Relaxed structures from a DFT study of these cases:
- an O vacancy near the interface of amorphous HfO2 on amorphous In2O3
- an O vacancy with added F near the interface of amorphous HfO2 on amorphous In2O3

They can include metastable forms and reference structures, such as a clean host or a free molecule. Learned potentials proposed many of the starting structures, and made any amorphous part.

A periodic cell (Hf40In52O157, charge +2), relaxed in r2SCAN:
249
Lattice="11 0 0 0 11 0 0 0 26.2338" pbc="T T T"
Hf 7.724 8.129 0.211
Hf 5.595 5.472 0.306
O 9.528 7.17 0.281
O 5.82 9.473 0.267
O 10.96 4.567 0.385
In 1.799 5.666 0.526
O 3.891 6.424 0.497
O 1.035 0.844 0.571
In 9.819 0.233 0.663
O 7.707 0.889 0.755
O 2.687 3.675 0.987
O 2.758 9.686 1.114
In 4.268 8.282 1.343
In 5.695 0.354 1.392
In 0.721 2.91 1.407
O 3.749 1.281 1.589
O 6.486 7.165 1.587
O 8.654 9.376 1.639
O 9.869 2.001 1.922
In 10.736 8.327 1.864
In 7.885 2.878 2.031
O 1.518 7.221 2.028
O 5.569 4.608 2.09
In 2.088 0.166 2.452
O 6.067 2.024 2.648
In 4.17 3.082 2.676
O 0.936 4.732 2.884
O 0.184 10.174 3.039
O 8.163 4.71 3.151
O 5.587 10.203 3.244
O 1.31 1.958 3.307
In 7.481 9.277 3.305
In 6.305 6.056 3.435
O 4.286 7.481 3.357
In 10.104 5.382 3.576
In 2.352 6.441 3.735
O 10.014 7.487 3.704
In 10.241 1.494 3.97
O 8.207 2.022 4.089
O 3.469 4.543 4.127
O 7.108 7.66 4.442
O 2.641 10.59 4.516
In 6.295 0.984 4.594
O 4.293 2.038 4.645
In 1.564 3.612 4.627
In 4.215 9.08 4.798
O 10.39 3.482 4.884
O 7.876 10.477 4.944
In 0.744 9.589 5.005
O 2.219 8.062 5.193
In 8.112 3.758 5.295
O 6.298 5.119 5.387
O 1.268 5.614 5.516
In 8.88 7.592 5.578
O 10.698 0.493 5.72
O 9.167 5.571 5.651
In 4.739 3.752 5.806
In 3.174 0.901 6.146
O 5.062 10.73 6.146
O 6.649 2.491 6.207
O 1.818 2.621 6.456
O 10.321 8.899 6.456
O 4.553 7.973 6.62
In 8.968 10.575 6.674
In 10.74 4.87 6.838
In 2.57 6.77 6.911
O 7.532 7.955 7.149
O 4.087 5.246 7.196
In 5.936 6.405 7.152
O 4.194 2.372 7.465
In 0.301 1.644 7.565
O 9.778 3.17 7.668
O 1.869 10.972 7.666
In 5.655 9.448 7.834
In 6.028 1.503 7.935
O 1.455 5.065 8.125
O 7.381 10.848 8.078
O 10.094 0.14 8.421
O 9.777 6.039 8.443
O 1.544 7.743 8.432
In 2.889 3.658 8.46
O 7.173 5.241 8.592
In 0.427 9.45 8.581
O 4.689 0.032 9.06
In 8.162 7.289 9.056
O 5.883 7.787 9.086
O 1.476 2.216 9.388
In 8.969 4.007 9.43
In 0.545 6.243 9.557
O 9.621 8.816 9.645
In 2.691 0.458 9.673
O 6.531 2.394 9.727
In 8.619 10.933 9.986
O 4.035 4.258 10.053
In 6.057 4.445 10.162
O 1.421 10.015 10.45
O 9.358 1.978 10.614
O 10.62 4.619 10.57
In 5.539 0.914 10.946
O 6.693 10.138 10.884
In 5.675 8.096 11.128
In 0.375 2.738 11.173
O 7.853 7.393 11.166
O 7.854 4.388 11.341
O 3.556 7.472 11.292
O 3.58 1.343 11.43
O 0.558 7.106 11.436
In 3.592 5.438 11.715
O 5.672 5.938 11.662
In 9.695 8.259 11.75
O 1.873 4.268 11.93
In 1.992 8.651 11.918
O 9.105 10.32 11.979
In 8.329 2.675 12.439
O 6.734 1.333 12.571
In 0.099 5.42 12.749
In 7.488 5.998 12.793
O 0.926 1.463 12.851
O 10.249 3.571 13.026
In 2.952 2.525 13.096
O 5.949 8.731 13.138
O 0.219 8.97 13.249
In 7.268 10.373 13.158
O 9.412 6.779 13.345
O 4.226 4.244 13.436
O 3.253 9.153 13.519
In 10.428 10.891 13.456
O 9.202 1.508 14.047
O 7.248 3.629 14.281
O 1.621 3.728 14.45
O 3.696 1.132 14.62
O 6.193 6.247 14.566
O 0.73 6.323 14.616
O 8.88 9.406 14.593
Hf 0.098 2.525 14.686
Hf 4.755 8.253 14.713
In 2.322 10.503 14.766
Hf 5.455 4.269 15.007
Hf 10.479 7.983 15.063
O 6.907 0.331 15.153
O 0.509 0.446 15.229
Hf 2.276 5.339 15.55
O 1.278 8.778 15.617
Hf 7.978 2.163 15.652
O 9.691 3.551 15.724
O 3.457 7.014 15.816
O 6.41 8.569 15.815
O 3.96 9.714 16.045
O 3.644 3.877 16.066
Hf 4.984 0.644 16.198
O 9.114 6.447 16.17
O 5.948 2.556 16.316
Hf 7.163 6.845 16.547
Hf 8.11 10.007 16.471
O 9.171 0.776 16.607
O 0.904 2.367 16.701
O 5.808 5.286 16.808
O 10.05 9.2 16.857
Hf 9.396 4.692 17.319
O 1.661 5.015 17.342
Hf 2.341 8.472 17.259
Hf 0.115 0.691 17.459
O 6.294 10.726 17.509
O 3.666 1.116 17.628
O 8.083 3.162 17.552
Hf 2.617 3.016 17.699
O 7.848 8.317 17.797
O 1.563 10.293 17.824
O 0.759 7.438 18.049
Hf 6.324 3.918 18.136
O 7.709 5.583 18.311
O 4.464 3.352 18.597
O 10.618 4.439 18.808
Hf 10.011 8.575 18.842
O 8.555 10.315 18.809
O 10.088 1.549 19.046
O 1.519 1.557 19.012
O 3.241 8.97 19.08
Hf 6.617 9.638 19.128
O 5.859 7.79 19.323
Hf 2.961 0.06 19.384
Hf 1.23 5.799 19.363
O 3.176 6.23 19.506
O 2.153 3.842 19.6
O 9.072 7.204 19.923
O 4.981 10.626 19.948
Hf 0.255 2.889 20.138
O 6.155 4.447 20.148
O 10.583 9.904 20.225
Hf 7.169 6.395 20.258
Hf 8.958 0.572 20.427
Hf 4.042 7.639 20.465
O 7.218 1.778 20.579
Hf 4.121 3.6 20.554
O 0.505 7.415 20.561
O 3.703 1.638 20.785
O 7.232 10.215 21.045
O 0.329 4.886 21.17
O 1.992 10.677 21.211
O 8.47 5.1 21.291
O 9.598 2.457 21.355
O 5.487 6.668 21.498
Hf 5.654 0.73 21.553
Hf 0.882 9.055 21.725
Hf 7.478 3.462 21.845
Hf 9.932 6.496 21.838
O 1.119 2.427 21.976
O 3.221 4.696 21.963
O 7.814 7.557 22.008
O 2.798 8.023 22.004
O 5.395 2.807 22.168
O 9.351 0.089 22.368
O 10.033 8.494 22.618
O 4.276 10.899 22.741
Hf 2.496 1.03 22.817
Hf 8.07 9.532 22.885
Hf 1.348 4.411 23.005
O 0.701 6.451 23.15
O 6.469 4.777 23.174
Hf 10.248 1.746 23.3
Hf 6.474 6.801 23.384
O 6.806 0.31 23.503
O 8.238 2.784 23.544
Hf 4.457 4.374 23.615
O 6.171 8.828 23.634
O 0.833 0.564 23.823
O 3.001 2.802 23.797
O 1.178 9.016 23.807
O 9.273 6.25 23.894
O 10.789 3.618 23.988
O 4.564 6.415 23.962
Hf 2.631 7.29 23.992
O 2.508 5.205 24.496
Hf 5.035 10.285 24.548
Hf 10.481 7.856 24.68
O 8.593 8.987 24.786
O 3.147 0.42 24.866
O 3.528 8.892 24.927
O 9.362 1.091 25.031
Hf 7.433 1.747 25.107
In 9.395 4.684 25.28
O 6.922 6.537 25.393
O 4.981 3.86 25.503
Hf 1.774 10.093 25.543
O 5.484 1.116 25.575
O 1.274 7.339 25.582
In 3.529 2.238 25.87
O 7.816 3.599 26.19
O 10.878 9.495 26.224

A periodic cell (Hf40In52O157, charge +2), relaxed in r2SCAN:
249
Lattice="11 0 0 0 11 0 0 0 26.2338" pbc="T T T"
Hf 7.718 8.13 0.206
Hf 5.671 5.421 0.313
O 9.527 7.173 0.274
O 5.808 9.457 0.286
O 10.959 4.569 0.388
In 1.823 5.651 0.473
O 3.947 6.371 0.478
O 1.023 0.843 0.571
In 9.803 0.234 0.654
O 7.692 0.904 0.751
O 2.684 3.666 0.982
O 2.745 9.68 1.107
In 4.231 8.249 1.29
In 5.685 0.337 1.403
In 0.715 2.907 1.403
O 3.741 1.273 1.594
O 6.549 7.112 1.585
O 8.655 9.385 1.632
In 10.749 8.31 1.846
O 9.861 1.999 1.924
In 7.875 2.87 2.036
O 1.542 7.198 1.994
O 5.59 4.573 2.105
In 2.083 0.155 2.448
O 6.066 2.001 2.661
In 4.174 3.065 2.677
O 0.94 4.713 2.887
O 0.196 10.143 3.036
O 8.171 4.694 3.166
O 1.301 1.941 3.304
O 4.303 7.464 3.322
In 7.49 9.258 3.298
O 5.6 10.194 3.263
In 6.299 6.048 3.434
In 10.111 5.367 3.573
In 2.364 6.415 3.704
O 10.02 7.471 3.691
In 10.239 1.48 3.968
O 8.209 2.004 4.095
O 3.478 4.527 4.125
O 7.105 7.65 4.447
O 2.656 10.566 4.504
In 6.304 0.962 4.596
O 4.295 2.022 4.649
In 1.573 3.59 4.621
In 4.237 9.058 4.777
O 10.393 3.468 4.893
O 7.892 10.451 4.944
In 0.763 9.564 4.997
O 2.245 8.035 5.167
In 8.109 3.749 5.286
O 6.299 5.098 5.379
O 1.272 5.599 5.497
In 8.886 7.579 5.564
O 10.698 0.464 5.709
O 9.172 5.56 5.667
In 4.741 3.727 5.811
In 3.184 0.876 6.131
O 6.65 2.477 6.207
O 5.083 10.716 6.154
O 1.822 2.583 6.437
O 10.338 8.871 6.454
O 4.577 7.948 6.607
In 8.972 10.548 6.674
In 10.757 4.83 6.815
In 2.594 6.733 6.875
In 5.952 6.375 7.14
O 4.104 5.22 7.196
O 7.551 7.935 7.152
In 0.31 1.602 7.541
O 4.19 2.342 7.479
O 1.871 10.916 7.621
O 9.801 3.137 7.668
In 5.678 9.399 7.833
In 6.03 1.458 7.913
O 1.478 5.018 8.087
O 7.391 10.811 8.092
O 10.104 0.097 8.419
O 1.555 7.708 8.385
In 2.907 3.626 8.499
O 9.789 5.988 8.482
In 0.423 9.403 8.54
O 7.185 5.213 8.566
O 4.694 10.973 9.034
In 8.156 7.246 9.06
O 5.917 7.742 9.107
O 1.488 2.149 9.366
In 9.028 4.012 9.409
In 0.6 6.206 9.52
In 2.694 0.38 9.614
O 6.484 2.359 9.715
O 9.617 8.783 9.652
In 8.625 10.856 10.004
O 4.04 4.317 10.065
In 6.071 4.416 10.133
O 1.42 9.954 10.407
O 10.757 4.523 10.538
O 9.349 1.882 10.593
In 5.523 0.857 10.903
O 6.681 10.083 10.889
In 0.349 2.588 11.14
O 7.871 7.32 11.191
In 5.718 8.03 11.17
O 7.927 4.336 11.258
O 3.61 7.479 11.256
O 3.559 1.253 11.389
O 0.632 7.029 11.405
O 5.717 5.81 11.73
In 9.725 8.202 11.725
In 3.613 5.472 11.778
O 2.033 4.074 11.948
In 2.018 8.628 11.898
O 9.04 10.239 12.056
In 8.319 2.609 12.38
O 6.681 1.323 12.537
In 0.195 5.301 12.66
O 0.863 1.35 12.837
In 7.58 5.867 12.803
In 2.8 2.331 13.049
O 10.264 3.507 12.967
O 5.908 8.716 13.186
O 0.213 8.914 13.182
In 7.184 10.373 13.163
O 9.509 6.687 13.296
O 3.187 9.12 13.554
In 10.348 10.791 13.569
O 3.969 5.293 13.918
O 9.167 1.498 14.017
O 7.143 3.664 14.128
O 1.632 3.639 14.44
O 0.86 6.266 14.454
O 3.668 1.122 14.561
O 6.53 6.255 14.633
Hf 0.058 2.506 14.71
Hf 4.695 8.274 14.783
O 8.994 9.309 14.781
In 2.27 10.476 14.812
Hf 10.521 7.788 14.933
Hf 5.457 4.438 15.032
O 6.921 0.34 15.132
O 0.487 0.452 15.24
Hf 2.42 5.339 15.413
Hf 7.94 2.234 15.592
O 9.63 3.627 15.627
O 1.155 8.739 15.637
O 6.325 8.571 15.919
O 3.683 3.811 16.023
O 3.411 7.133 15.99
O 3.947 9.79 16.007
Hf 4.975 0.707 16.182
O 9.25 6.498 16.178
O 5.955 2.619 16.269
Hf 7.235 6.916 16.541
O 9.135 0.936 16.583
Hf 8.171 10.128 16.551
O 0.834 2.397 16.704
O 5.793 5.373 16.803
O 10.178 9.718 17.187
Hf 9.415 4.707 17.291
O 1.746 5.048 17.288
Hf 2.3 8.457 17.273
Hf 0.077 0.643 17.5
O 8.064 3.223 17.509
O 6.26 10.769 17.482
O 3.688 1.181 17.614
Hf 2.566 3.061 17.653
O 1.693 10.367 17.745
O 8.037 8.389 17.752
Hf 6.311 3.973 18.12
O 0.701 7.462 18.052
O 7.734 5.63 18.275
O 4.442 3.428 18.567
O 10.634 4.446 18.773
Hf 10.039 8.614 18.884
O 8.403 10.455 18.87
O 1.501 1.568 19.008
O 10.066 1.562 19.074
O 3.24 8.979 19.069
Hf 6.556 9.702 19.133
Hf 2.954 0.093 19.345
Hf 1.23 5.803 19.325
O 5.896 7.81 19.268
O 3.168 6.239 19.511
O 2.133 3.854 19.588
O 4.957 10.684 19.937
O 9.049 7.237 19.953
Hf 0.242 2.902 20.132
O 6.162 4.477 20.126
Hf 7.175 6.428 20.249
O 10.551 9.954 20.253
Hf 4.038 7.659 20.442
Hf 8.91 0.626 20.455
Hf 4.1 3.632 20.526
O 0.493 7.456 20.539
O 7.187 1.82 20.603
O 3.692 1.678 20.781
O 0.318 4.913 21.147
O 7.155 10.236 21.093
O 1.989 10.7 21.191
O 8.464 5.128 21.293
O 9.576 2.502 21.372
O 5.49 6.709 21.466
Hf 5.625 0.771 21.565
Hf 0.88 9.083 21.721
Hf 9.927 6.523 21.827
Hf 7.465 3.502 21.858
O 1.102 2.45 21.969
O 3.205 4.715 21.952
O 7.803 7.581 22.03
O 2.799 8.054 21.978
O 5.375 2.85 22.172
O 9.31 0.125 22.395
O 10.028 8.521 22.618
O 4.26 10.916 22.745
Hf 2.474 1.049 22.804
Hf 8.055 9.552 22.891
Hf 1.336 4.433 22.984
O 0.719 6.481 23.116
O 6.452 4.814 23.169
Hf 10.231 1.777 23.306
Hf 6.434 6.837 23.372
O 6.783 0.351 23.538
O 8.218 2.83 23.567
Hf 4.441 4.387 23.6
O 6.16 8.859 23.654
O 0.811 0.584 23.809
O 2.989 2.813 23.789
O 1.182 9.039 23.797
O 9.304 6.263 23.896
O 4.526 6.441 23.901
O 10.784 3.648 23.986
Hf 2.617 7.308 23.963
O 2.493 5.216 24.492
Hf 5.018 10.306 24.553
Hf 10.475 7.875 24.671
O 8.592 9.007 24.791
O 3.126 0.431 24.861
O 3.522 8.896 24.935
O 9.348 1.143 25.048
Hf 7.407 1.769 25.109
In 9.388 4.702 25.288
O 6.912 6.556 25.367
O 4.985 3.855 25.482
Hf 1.764 10.101 25.541
O 5.462 1.119 25.602
O 1.272 7.35 25.569
In 3.523 2.243 25.864
O 7.766 3.663 26.215
O 10.871 9.501 26.219

A periodic cell (Hf40In52O157, charge +2), relaxed in HSE06:
249
Lattice="11 0 0 0 11 0 0 0 26.2338" pbc="T T T"
O 10.871 9.492 0.007
Hf 7.721 8.119 0.233
Hf 5.555 5.506 0.311
O 9.519 7.182 0.309
O 5.78 9.472 0.293
O 10.968 4.531 0.374
In 1.778 5.647 0.538
O 3.853 6.448 0.501
O 1.016 0.848 0.584
In 9.815 0.227 0.669
O 7.708 0.87 0.759
O 2.678 3.663 0.991
O 2.725 9.698 1.116
In 4.222 8.299 1.343
In 5.69 0.362 1.4
In 0.715 2.897 1.423
O 3.747 1.288 1.602
O 6.47 7.14 1.575
O 8.632 9.371 1.665
O 9.866 1.974 1.948
In 10.736 8.316 1.877
In 7.897 2.863 2.028
O 1.496 7.182 2.039
O 5.543 4.632 2.093
In 2.073 0.169 2.457
O 6.072 2.04 2.637
In 4.175 3.093 2.675
O 0.908 4.701 2.886
O 0.211 10.128 3.045
O 8.17 4.702 3.145
O 1.292 1.949 3.321
In 7.475 9.324 3.332
O 5.598 10.247 3.266
In 6.351 6.053 3.415
O 4.254 7.544 3.351
In 10.105 5.372 3.588
In 2.352 6.454 3.744
O 10.021 7.454 3.702
In 10.23 1.531 4.004
O 8.2 2.049 4.099
O 3.446 4.551 4.119
O 7.144 7.663 4.404
O 2.633 10.603 4.535
In 6.286 1.015 4.598
O 4.3 2.071 4.646
In 1.559 3.616 4.624
In 4.196 9.104 4.809
O 10.387 3.492 4.908
In 0.744 9.599 5.01
O 7.859 10.514 4.964
O 2.211 8.066 5.205
In 8.084 3.783 5.279
O 6.285 5.141 5.37
O 1.263 5.613 5.515
In 8.888 7.579 5.565
O 10.685 0.498 5.723
O 9.162 5.562 5.665
In 4.728 3.784 5.799
In 3.173 0.926 6.146
O 6.64 2.52 6.207
O 5.046 10.762 6.156
O 1.806 2.614 6.442
O 10.301 8.908 6.422
O 4.565 8.011 6.62
In 8.968 10.574 6.677
In 10.741 4.859 6.84
In 2.557 6.777 6.906
In 5.932 6.434 7.145
O 7.545 7.929 7.137
O 4.087 5.287 7.171
O 4.189 2.41 7.455
In 0.311 1.639 7.578
O 9.822 3.175 7.713
O 1.871 10.993 7.681
In 5.644 9.482 7.839
In 6.019 1.523 7.923
O 1.459 5.073 8.123
O 7.379 10.868 8.068
O 10.096 0.131 8.422
O 1.517 7.744 8.41
In 2.888 3.672 8.467
O 9.774 6.021 8.46
O 7.165 5.268 8.589
In 0.444 9.466 8.603
In 8.168 7.295 9.042
O 4.689 0.06 9.055
O 5.892 7.832 9.082
O 1.493 2.224 9.398
In 8.997 4.027 9.444
In 0.543 6.248 9.548
O 9.636 8.811 9.641
In 2.705 0.476 9.684
O 6.507 2.403 9.714
O 4.05 4.301 10.023
In 8.623 10.935 9.988
In 6.07 4.449 10.142
O 1.473 10.003 10.441
O 9.373 1.979 10.623
O 10.646 4.624 10.578
In 5.556 0.922 10.939
O 6.706 10.153 10.866
O 7.867 7.4 11.149
In 5.687 8.087 11.123
In 0.386 2.747 11.178
O 7.866 4.377 11.33
O 3.606 1.359 11.428
O 0.568 7.112 11.421
O 3.574 7.46 11.356
O 5.695 5.933 11.639
In 3.618 5.424 11.713
In 9.707 8.26 11.739
O 1.892 4.271 11.934
In 2 8.646 11.921
O 9.115 10.311 11.974
In 8.345 2.671 12.438
O 6.769 1.317 12.545
In 0.12 5.424 12.739
O 0.928 1.471 12.843
In 7.512 6.001 12.759
O 10.258 3.586 13.026
In 2.962 2.522 13.096
O 5.936 8.75 13.118
In 7.275 10.367 13.143
O 0.222 8.978 13.237
O 9.428 6.778 13.318
O 4.248 4.223 13.417
O 3.238 9.198 13.509
In 10.426 10.889 13.456
O 9.221 1.508 14.043
O 7.253 3.573 14.274
O 1.636 3.728 14.447
O 6.272 6.198 14.537
O 3.695 1.133 14.624
O 0.737 6.319 14.604
O 8.882 9.4 14.58
Hf 0.104 2.531 14.672
Hf 4.728 8.288 14.697
In 2.319 10.518 14.774
Hf 5.479 4.256 14.986
Hf 10.482 7.976 15.047
O 6.912 0.322 15.145
O 0.515 0.452 15.219
Hf 2.287 5.338 15.542
O 1.276 8.782 15.615
Hf 7.988 2.146 15.652
O 9.693 3.531 15.733
O 3.469 7.015 15.766
O 6.399 8.546 15.787
O 3.954 9.721 16.037
O 3.658 3.887 16.057
Hf 4.988 0.649 16.199
O 9.117 6.425 16.167
O 5.953 2.549 16.315
Hf 7.165 6.832 16.518
Hf 8.108 9.99 16.459
O 9.179 0.752 16.607
O 0.916 2.373 16.69
O 5.817 5.28 16.782
O 10.027 9.146 16.847
Hf 9.389 4.681 17.319
O 1.685 5.024 17.34
Hf 2.32 8.49 17.268
Hf 0.121 0.712 17.455
O 8.074 3.158 17.548
O 6.298 10.714 17.496
O 3.666 1.113 17.625
Hf 2.626 3.025 17.691
O 7.816 8.311 17.784
O 1.545 10.294 17.834
Hf 6.319 3.92 18.123
O 0.763 7.441 18.061
O 7.699 5.578 18.304
O 4.466 3.346 18.599
O 10.628 4.435 18.795
Hf 9.996 8.566 18.846
O 8.557 10.295 18.811
O 1.528 1.567 19.001
O 10.098 1.536 19.05
O 3.247 8.981 19.074
Hf 6.616 9.634 19.122
Hf 2.964 0.066 19.392
Hf 1.231 5.797 19.362
O 5.857 7.797 19.355
O 3.166 6.25 19.514
O 2.16 3.845 19.595
O 9.05 7.206 19.93
O 4.988 10.628 19.951
Hf 0.261 2.887 20.138
O 6.154 4.439 20.141
O 10.572 9.889 20.235
Hf 7.16 6.388 20.267
Hf 8.968 0.553 20.434
Hf 4.035 7.649 20.474
O 7.228 1.766 20.605
Hf 4.125 3.589 20.556
O 0.48 7.407 20.564
O 3.704 1.628 20.79
O 7.237 10.205 21.046
O 0.325 4.873 21.162
O 1.988 10.668 21.214
O 8.463 5.092 21.295
O 9.618 2.425 21.357
O 5.473 6.662 21.503
Hf 5.664 0.718 21.56
Hf 0.87 9.044 21.736
Hf 9.926 6.488 21.848
Hf 7.465 3.459 21.856
O 1.132 2.423 21.972
O 3.224 4.677 21.963
O 7.807 7.534 22.032
O 2.782 8.026 22.009
O 5.395 2.799 22.163
O 9.349 0.068 22.375
O 10.022 8.473 22.631
Hf 2.505 1.032 22.814
O 4.277 10.905 22.752
Hf 8.06 9.518 22.894
Hf 1.349 4.402 22.994
O 0.715 6.442 23.125
O 6.453 4.775 23.174
Hf 10.249 1.725 23.299
Hf 6.441 6.801 23.392
O 6.802 0.294 23.511
O 8.237 2.762 23.541
Hf 4.443 4.368 23.624
O 6.156 8.828 23.636
O 0.844 0.552 23.818
O 3.009 2.794 23.805
O 1.153 8.999 23.825
O 9.309 6.221 23.922
O 10.793 3.595 23.975
O 4.544 6.41 23.977
Hf 2.603 7.281 24.001
O 2.503 5.192 24.484
Hf 5.02 10.28 24.561
Hf 10.466 7.847 24.698
O 8.576 8.964 24.794
O 3.148 0.431 24.878
O 3.496 8.904 24.927
O 9.367 1.071 25.033
Hf 7.443 1.727 25.113
In 9.416 4.637 25.268
O 6.901 6.542 25.393
O 4.978 3.87 25.515
Hf 1.755 10.115 25.538
O 5.489 1.11 25.585
O 1.246 7.293 25.582
In 3.54 2.242 25.88
O 7.861 3.556 26.191

A periodic cell (Hf40In52O157), relaxed in HSE06:
249
Lattice="11 0 0 0 11 0 0 0 26.2338" pbc="T T T"
Hf 7.72 8.097 0.249
Hf 5.543 5.517 0.331
O 9.52 7.154 0.286
O 5.783 9.448 0.261
O 10.989 4.505 0.356
O 3.84 6.453 0.498
O 1.019 0.843 0.558
In 1.767 5.649 0.619
In 9.823 0.209 0.677
O 7.729 0.796 0.718
O 2.696 3.655 0.97
O 2.735 9.717 1.078
In 5.72 0.343 1.392
In 0.73 2.881 1.41
In 4.217 8.306 1.367
O 3.777 1.286 1.593
O 6.457 7.13 1.576
O 8.637 9.321 1.674
O 9.854 1.964 1.941
In 10.73 8.319 1.898
In 7.924 2.925 2.05
O 1.514 7.234 2.041
O 5.594 4.606 2.086
In 2.089 0.169 2.45
O 6.134 2.019 2.608
In 4.218 3.083 2.677
O 0.976 4.74 2.848
O 8.301 4.84 2.826
O 0.208 10.148 3.014
O 5.606 10.244 3.238
O 1.304 1.961 3.287
O 4.206 7.606 3.345
In 7.463 9.311 3.349
In 6.567 5.947 3.405
In 10.139 5.344 3.583
O 10.084 7.447 3.729
In 2.372 6.497 3.762
In 10.225 1.564 3.998
O 3.505 4.549 4.107
O 8.22 2.226 4.162
O 7.179 7.63 4.403
O 2.628 10.635 4.506
In 6.327 1.049 4.597
O 4.355 2.064 4.638
In 1.627 3.626 4.597
In 4.185 9.124 4.814
O 10.485 3.519 4.878
O 7.905 10.591 4.9
In 0.74 9.627 5.002
O 2.206 8.11 5.233
O 6.409 5.059 5.384
O 1.351 5.627 5.516
O 9.205 5.549 5.635
In 8.935 7.572 5.571
O 10.667 0.516 5.705
In 8.239 3.664 5.691
In 4.783 3.774 5.801
In 3.186 0.924 6.143
O 5.036 10.723 6.148
O 6.652 2.438 6.297
O 1.817 2.623 6.43
O 10.316 8.93 6.447
O 4.573 7.974 6.614
In 8.944 10.569 6.678
In 10.82 4.923 6.823
In 2.62 6.811 6.924
In 5.975 6.412 7.104
O 7.561 7.922 7.117
O 4.128 5.264 7.176
In 0.296 1.656 7.53
O 4.191 2.387 7.459
O 9.682 3.228 7.55
O 1.861 0.001 7.668
In 5.617 9.453 7.845
In 5.991 1.477 7.996
O 1.477 5.079 8.141
O 7.367 10.822 8.102
O 10.088 0.17 8.41
O 9.801 6.058 8.431
O 1.552 7.761 8.433
In 2.906 3.671 8.455
O 7.202 5.233 8.597
In 0.438 9.478 8.566
In 8.172 7.315 9.036
O 4.662 0.027 9.095
O 5.92 7.804 9.085
O 1.456 2.243 9.374
In 8.982 4.058 9.411
In 0.555 6.271 9.55
O 9.632 8.832 9.642
In 2.672 0.489 9.675
O 6.47 2.389 9.779
O 4.041 4.298 10.044
In 8.615 10.936 9.977
In 6.067 4.452 10.153
O 1.428 10.028 10.452
O 9.358 1.999 10.609
O 10.629 4.634 10.557
O 6.663 10.137 10.927
In 5.515 0.911 10.987
In 5.679 8.098 11.122
In 0.368 2.751 11.161
O 7.871 7.405 11.159
O 3.57 7.483 11.336
O 7.855 4.394 11.366
O 0.57 7.113 11.439
O 3.563 1.372 11.456
In 3.595 5.448 11.705
O 5.679 5.94 11.658
In 9.711 8.265 11.73
O 1.874 4.268 11.946
In 1.999 8.668 11.9
O 9.099 10.314 11.978
In 8.325 2.667 12.423
O 6.748 1.316 12.586
In 0.104 5.426 12.737
In 7.507 6.018 12.761
O 0.898 1.472 12.851
O 10.244 3.588 13.034
In 2.94 2.55 13.097
In 7.261 10.352 13.139
O 5.941 8.714 13.153
O 9.431 6.792 13.336
O 0.216 8.986 13.251
In 10.43 10.903 13.426
O 4.171 4.317 13.492
O 3.235 9.186 13.518
O 9.203 1.504 14.045
O 7.225 3.566 14.295
O 1.622 3.705 14.466
O 3.686 1.139 14.636
O 6.279 6.198 14.569
O 0.734 6.309 14.62
O 8.862 9.381 14.599
Hf 0.082 2.521 14.673
Hf 4.723 8.277 14.709
In 2.311 10.516 14.765
Hf 5.468 4.266 15.003
Hf 10.48 7.977 15.038
O 6.9 0.312 15.163
O 0.501 0.44 15.222
Hf 2.294 5.322 15.525
Hf 7.97 2.137 15.649
O 1.276 8.776 15.616
O 9.676 3.526 15.734
O 3.459 7.012 15.795
O 6.376 8.538 15.828
O 3.943 9.719 16.041
O 3.655 3.864 16.082
Hf 4.98 0.641 16.201
O 9.11 6.419 16.18
O 5.942 2.539 16.333
Hf 7.156 6.823 16.531
Hf 8.107 9.985 16.462
O 9.169 0.75 16.607
O 0.902 2.356 16.7
O 5.801 5.274 16.803
O 10.041 9.169 16.855
Hf 9.382 4.672 17.318
O 1.684 5.013 17.328
Hf 2.321 8.468 17.258
Hf 0.113 0.683 17.447
O 6.288 10.706 17.51
O 3.662 1.097 17.634
O 8.068 3.147 17.552
Hf 2.618 3.01 17.688
O 7.839 8.303 17.788
O 1.548 10.278 17.836
Hf 6.313 3.903 18.127
O 0.754 7.428 18.055
O 7.693 5.563 18.309
O 4.464 3.321 18.606
O 10.627 4.42 18.787
Hf 9.994 8.553 18.841
O 8.554 10.29 18.809
O 1.526 1.546 19.007
O 10.097 1.52 19.043
O 3.249 8.964 19.065
Hf 6.617 9.617 19.121
O 5.859 7.774 19.335
Hf 2.961 0.045 19.389
Hf 1.23 5.782 19.352
O 3.16 6.247 19.501
O 2.159 3.832 19.587
O 9.047 7.192 19.927
O 4.986 10.594 19.964
Hf 0.263 2.869 20.129
O 6.149 4.421 20.144
O 10.57 9.874 20.231
Hf 7.159 6.371 20.273
Hf 8.971 0.537 20.43
Hf 4.035 7.639 20.469
O 7.228 1.745 20.594
Hf 4.13 3.557 20.56
O 0.478 7.393 20.557
O 3.7 1.602 20.793
O 7.244 10.182 21.04
O 0.328 4.857 21.149
O 1.986 10.645 21.21
O 9.624 2.407 21.344
O 8.469 5.07 21.283
O 5.475 6.661 21.496
Hf 5.675 0.688 21.569
Hf 0.871 9.023 21.738
Hf 7.465 3.438 21.849
Hf 9.926 6.47 21.846
O 3.231 4.663 21.943
O 1.139 2.41 21.961
O 7.811 7.51 22.029
O 2.778 8.007 22.002
O 5.401 2.771 22.157
O 9.353 0.051 22.369
O 10.021 8.457 22.626
O 4.277 10.881 22.744
Hf 2.517 1.019 22.806
Hf 8.062 9.502 22.894
Hf 1.353 4.388 22.984
O 6.452 4.764 23.148
O 0.716 6.423 23.108
Hf 10.252 1.713 23.293
Hf 6.448 6.787 23.399
O 6.802 0.266 23.49
O 8.236 2.718 23.513
Hf 4.44 4.365 23.625
O 6.149 8.812 23.611
O 0.852 0.535 23.8
O 3.018 2.781 23.79
O 1.149 8.976 23.826
O 9.306 6.202 23.909
O 10.787 3.59 23.955
O 4.549 6.408 23.967
Hf 2.598 7.261 24.009
O 2.522 5.175 24.448
Hf 5.021 10.258 24.563
Hf 10.464 7.83 24.705
O 8.561 8.937 24.788
O 3.157 0.43 24.863
O 3.488 8.897 24.905
O 9.393 1.055 25.021
Hf 7.462 1.706 25.12
In 9.424 4.642 25.286
O 6.901 6.516 25.392
O 4.992 3.876 25.506
Hf 1.752 10.124 25.528
O 5.501 1.098 25.568
O 1.236 7.237 25.572
In 3.565 2.235 25.878
O 7.887 3.507 26.155
O 10.872 9.473 26.222
